Relaxed structures from a DFT study of the recoil ejection of H from the surface of Si(111), with one H on each top Si atom

They can include metastable forms, forms that only their symmetry keeps from distorting, and reference structures, such as a clean host or a free molecule. Many lattices were held, and may come from another functional. Learned potentials proposed many of the starting structures, and made any amorphous part.

A slab (18 H and 54 Si atoms), relaxed in r2SCAN with the first 27 atoms held:
72
Lattice="11.531 0 0 -5.7655 9.9861 0 0 0 24" pbc="T T F"
H 1.922 1.11 2
H 5.766 1.11 2
H 9.609 1.11 2
H 0 4.438 2
H 3.844 4.438 2
H 7.687 4.438 2
H -1.922 7.767 2
H 1.922 7.767 2
H 5.766 7.767 2
Si 1.922 1.11 3.496
Si 5.766 1.11 3.496
Si 9.609 1.11 3.496
Si 0 4.438 3.496
Si 3.844 4.438 3.496
Si 7.687 4.438 3.496
Si -1.922 7.767 3.496
Si 1.922 7.767 3.496
Si 5.766 7.767 3.496
Si 0 0 4.28
Si 3.844 0 4.28
Si 7.687 0 4.28
Si -1.922 3.329 4.28
Si 1.922 3.329 4.28
Si 5.766 3.329 4.28
Si -3.844 6.657 4.28
Si 0 6.657 4.28
Si 3.844 6.657 4.28
Si 0 0 6.629
Si 3.843 0 6.629
Si 7.687 0 6.629
Si -1.922 3.329 6.629
Si 1.922 3.329 6.629
Si 5.765 3.329 6.629
Si -3.844 6.657 6.629
Si 0 6.657 6.629
Si 3.843 6.657 6.629
Si 0 2.219 7.415
Si 3.844 2.219 7.415
Si 7.687 2.219 7.415
Si -1.922 5.548 7.416
Si 1.922 5.548 7.415
Si 5.765 5.548 7.415
Si -3.844 8.877 7.415
Si 0 8.877 7.415
Si 3.843 8.877 7.416
Si 0 2.219 9.766
Si 3.844 2.219 9.767
Si 7.687 2.219 9.766
Si -1.923 5.548 9.767
Si 1.922 5.548 9.767
Si 5.765 5.548 9.766
Si -3.844 8.877 9.766
Si 0 8.876 9.766
Si 3.844 8.877 9.767
Si 1.921 1.11 10.528
Si 5.765 1.109 10.528
Si 9.609 1.11 10.528
Si 0 4.438 10.528
Si 3.843 4.439 10.528
Si 7.686 4.438 10.528
Si -1.922 7.767 10.528
Si 1.922 7.767 10.528
Si 5.765 7.767 10.528
H 1.921 1.11 12.024
H 5.766 1.108 12.023
H 9.609 1.11 12.024
H 0 4.437 12.024
H 3.844 4.439 12.023
H 7.685 4.438 12.023
H -1.922 7.768 12.024
H 1.921 7.767 12.023
H 5.766 7.766 12.023
